Relaxed structures: P41212 TeO2(101) on R-3m RbNdSe2(10-14)

2 cells of TeO2(101) on 2 of RbNdSe2(10-14), with [10-1] along [1-210]; the film is strained by −1.8% and −3.2% in the plane and +1.9% along its normal. The learned potential PET-MAD placed the film on the substrate, for up to three pairs of terminations. DFT then relaxed up to 6 Å on each side of the interface, with the rest of the substrate held and the rest of the film rigid, and the same atoms of each slab alone.

The interface (12 Nd, 80 O, 12 Rb, 24 Se and 40 Te atoms), relaxed in r2SCAN+rVV10:
168
Lattice="8.6877 0 0 0 9.3783 0 0 0 51.2" pbc="T T F"
Se 0.003 1.818 6.529
Se 4.347 1.818 6.529
Rb 2.178 8.514 6.57
Rb 6.522 8.514 6.57
Nd 2.172 3.738 6.907
Nd 6.516 3.738 6.907
Se 0 5.84 6.913
Se 4.344 5.84 6.913
Se 2.172 3.883 9.822
Se 6.515 3.883 9.822
Rb 0.002 1.235 9.929
Rb 4.346 1.235 9.929
Nd 4.343 5.985 9.914
Nd 8.686 5.985 9.914
Se 2.169 8.018 10.11
Se 6.513 8.018 10.11
Se 0 6 12.972
Se 4.344 6 12.972
Rb 2.172 3.342 13.169
Rb 6.516 3.342 13.169
Nd 2.172 8.031 13.169
Nd 6.516 8.031 13.169
Se 0 0.685 13.367
Se 4.344 0.685 13.367
Se 2.172 8.011 16.15
Se 6.516 8.011 16.15
Nd 0 0.665 16.348
Nd 4.344 0.665 16.348
Rb 0 5.354 16.348
Rb 4.344 5.354 16.348
Se 2.172 2.697 16.546
Se 6.516 2.697 16.546
Se 4.32 0.666 19.284
Se 8.677 0.652 19.363
Rb 2.099 7.362 19.442
Nd 2.112 2.691 19.507
Nd 6.529 2.685 19.571
Se 4.326 4.734 19.615
Rb 6.551 7.378 19.637
Se 8.663 4.689 19.877
Rb 4.163 0.015 22.463
Se 2.2 2.692 22.541
Se 6.41 2.651 22.544
Nd 4.183 4.793 22.477
Se 2.115 6.78 22.721
Rb 0.107 0.11 22.977
Nd 0.098 4.659 23.044
Se 6.483 6.534 23.19
O 4.08 5.176 25.045
O 4.104 0.582 25.237
O 8.243 3.922 25.299
Te 5.9 4.577 25.335
Te 5.958 9.301 25.355
O 7.989 8.604 25.525
O 1.47 5.568 25.599
O 1.423 0.902 25.677
Te 2.906 6.737 25.942
Te 2.918 2.02 26.033
O 6.605 1.363 26.371
O 6.615 5.889 26.504
Te 0.286 4.531 26.938
O 5.349 8.272 26.885
O 5.162 3.585 26.968
Te 0.267 9.23 27.01
O 1.658 7.957 27.139
O 1.674 3.296 27.247
O 3.505 6.117 27.651
O 3.483 1.454 27.763
O 7.825 3.047 27.977
Te 6.085 2.372 28.13
O 7.886 7.665 28.093
Te 6.135 7.018 28.16
Te 3.228 0.012 29.301
Te 3.22 4.713 29.279
O 1.432 5.274 29.442
O 1.433 0.559 29.465
O 5.744 3.945 29.511
O 5.748 8.638 29.505
O 7.582 1.149 29.993
O 7.576 5.837 29.995
Te 0.432 2.219 30.296
Te 0.435 6.916 30.294
O 4.068 1.302 30.424
O 4.068 5.991 30.424
O 2.761 3.614 31.063
O 2.761 8.303 31.063
Te 6.389 4.57 31.174
Te 6.389 9.26 31.174
O 7.908 3.487 31.452
O 7.908 8.177 31.452
O 0.986 1.618 32.006
O 0.986 6.307 32.006
O 5.383 2.957 32.092
O 5.383 7.646 32.092
Te 3.591 2.342 32.2
Te 3.591 7.031 32.2
Te 0.73 0.024 33.436
Te 0.73 4.713 33.436
O 7.603 0.525 33.602
O 3.303 3.897 33.645
O 7.603 5.215 33.602
O 3.303 8.586 33.645
O 5.112 1.135 34.135
O 5.112 5.824 34.135
Te 6.648 2.227 34.432
Te 6.648 6.917 34.432
O 1.609 1.302 34.546
O 1.609 5.991 34.546
O 0.302 3.614 35.185
O 0.302 8.303 35.185
Te 3.929 4.57 35.295
Te 3.929 9.26 35.295
O 5.448 3.487 35.574
O 5.448 8.177 35.574
O 7.214 1.618 36.128
O 7.214 6.307 36.128
O 2.923 2.957 36.214
O 2.923 7.646 36.214
Te 1.132 2.342 36.322
Te 1.132 7.031 36.322
Te 6.958 0.024 37.558
Te 6.958 4.713 37.558
O 5.143 0.525 37.724
O 5.143 5.215 37.724
O 0.843 3.897 37.767
O 0.843 8.586 37.767
O 2.652 1.135 38.257
O 2.652 5.824 38.257
Te 4.189 2.227 38.554
Te 4.189 6.917 38.554
O 7.837 1.302 38.668
O 7.837 5.991 38.668
O 6.53 3.614 39.306
O 6.53 8.303 39.306
Te 1.47 4.57 39.417
Te 1.47 9.26 39.417
O 3.022 3.488 39.714
O 3.022 8.177 39.714
O 4.825 1.583 40.228
O 4.825 6.272 40.228
O 0.492 2.908 40.305
O 0.492 7.597 40.305
Te 7.386 2.357 40.465
Te 7.386 7.046 40.465
Te 4.451 0.04 41.626
Te 4.451 4.729 41.626
O 2.687 0.645 41.654
O 2.687 5.335 41.654
O 7.097 3.895 41.969
O 7.097 8.584 41.969
O 0.244 1.031 42.504
O 0.244 5.72 42.504
Te 1.66 2.266 42.745
Te 1.66 6.955 42.745
O 5.267 1.398 42.776
O 5.267 6.087 42.776
O 4.005 3.802 43.496
O 4.005 8.491 43.496
Te 7.677 4.416 43.711
Te 7.677 9.105 43.711
O 0.473 3.306 44.058
O 0.473 7.995 44.058
O 2.633 1.619 44.229
O 2.633 6.308 44.229
Te 4.65 2.279 44.418
Te 4.65 6.968 44.418
O 6.469 3.031 44.558
O 6.469 7.72 44.558

The strained slab of P41212 TeO2(101) alone (80 O and 40 Te atoms), relaxed in r2SCAN+rVV10:
120
Lattice="8.6877 0 0 0 9.3783 0 0 0 33.6" pbc="T T F"
O 4.095 0.751 7.132
O 4.095 5.44 7.133
Te 5.896 4.68 7.267
Te 5.897 9.37 7.267
O 7.908 4.005 7.447
O 7.908 8.695 7.447
O 1.398 0.979 7.624
O 1.398 5.668 7.624
Te 2.864 2.105 7.979
Te 2.864 6.795 7.978
O 6.544 1.487 8.203
O 6.544 6.176 8.203
O 5.267 3.756 8.866
Te 0.2 4.649 8.922
O 5.268 8.445 8.866
Te 0.2 9.338 8.921
O 1.59 3.404 9.172
O 1.59 8.093 9.172
O 3.442 1.591 9.71
O 3.442 6.28 9.709
Te 6.082 2.429 10.043
O 7.825 3.07 10.03
Te 6.083 7.118 10.043
O 7.826 7.759 10.03
Te 3.154 0.058 11.236
Te 3.154 4.747 11.236
O 1.365 0.609 11.401
O 1.365 5.298 11.402
O 5.669 3.952 11.452
O 5.669 8.642 11.453
O 7.507 1.184 11.932
O 7.507 5.873 11.932
Te 0.366 2.26 12.231
Te 0.366 6.949 12.231
O 4.009 1.336 12.36
O 4.009 6.026 12.36
O 2.702 3.649 12.998
O 2.702 8.338 12.998
Te 6.33 4.605 13.109
Te 6.33 9.294 13.109
O 7.849 3.522 13.388
O 7.849 8.211 13.388
O 0.927 1.653 13.942
O 0.927 6.342 13.942
O 5.324 2.991 14.028
O 5.324 7.68 14.028
Te 3.532 2.376 14.136
Te 3.532 7.065 14.136
Te 0.671 0.058 15.372
Te 0.671 4.748 15.372
O 7.544 0.56 15.538
O 7.544 5.249 15.538
O 3.244 3.931 15.581
O 3.244 8.62 15.581
O 5.053 1.169 16.071
O 5.053 5.858 16.071
Te 6.589 2.262 16.368
Te 6.589 6.951 16.368
O 1.55 1.336 16.482
O 1.55 6.026 16.482
O 0.243 3.649 17.12
O 0.243 8.338 17.12
Te 3.87 4.605 17.231
Te 3.87 9.294 17.231
O 5.389 3.522 17.51
O 5.389 8.211 17.51
O 7.155 1.653 18.064
O 7.155 6.342 18.064
O 2.864 2.991 18.15
O 2.864 7.68 18.15
Te 1.073 2.376 18.258
Te 1.073 7.065 18.258
Te 6.899 0.058 19.494
Te 6.899 4.748 19.494
O 5.084 0.56 19.66
O 0.784 3.931 19.703
O 5.084 5.249 19.66
O 0.784 8.62 19.703
O 2.593 1.169 20.193
O 2.593 5.858 20.193
Te 4.13 2.262 20.49
Te 4.13 6.951 20.49
O 7.778 1.336 20.604
O 7.778 6.026 20.604
O 6.471 3.649 21.242
O 6.471 8.338 21.242
Te 1.411 4.605 21.353
Te 1.411 9.294 21.353
O 2.962 3.522 21.65
O 2.962 8.211 21.65
O 4.766 1.617 22.164
O 0.433 2.942 22.241
O 4.766 6.306 22.164
O 0.433 7.631 22.241
Te 7.327 2.392 22.401
Te 7.327 7.081 22.401
Te 4.392 0.074 23.562
O 2.628 0.68 23.59
Te 4.392 4.763 23.562
O 2.628 5.369 23.59
O 7.038 3.929 23.905
O 7.038 8.618 23.905
O 0.185 1.065 24.44
O 0.185 5.754 24.44
O 5.208 1.432 24.712
Te 1.601 2.3 24.681
O 5.208 6.121 24.712
Te 1.601 6.989 24.681
O 3.945 3.836 25.432
O 3.945 8.525 25.432
Te 7.618 4.45 25.647
Te 7.618 9.139 25.647
O 0.414 3.341 25.994
O 0.414 8.03 25.994
O 2.574 1.653 26.165
O 2.574 6.342 26.165
Te 4.591 2.313 26.354
Te 4.591 7.002 26.354
O 6.41 3.065 26.493
O 6.41 7.755 26.493
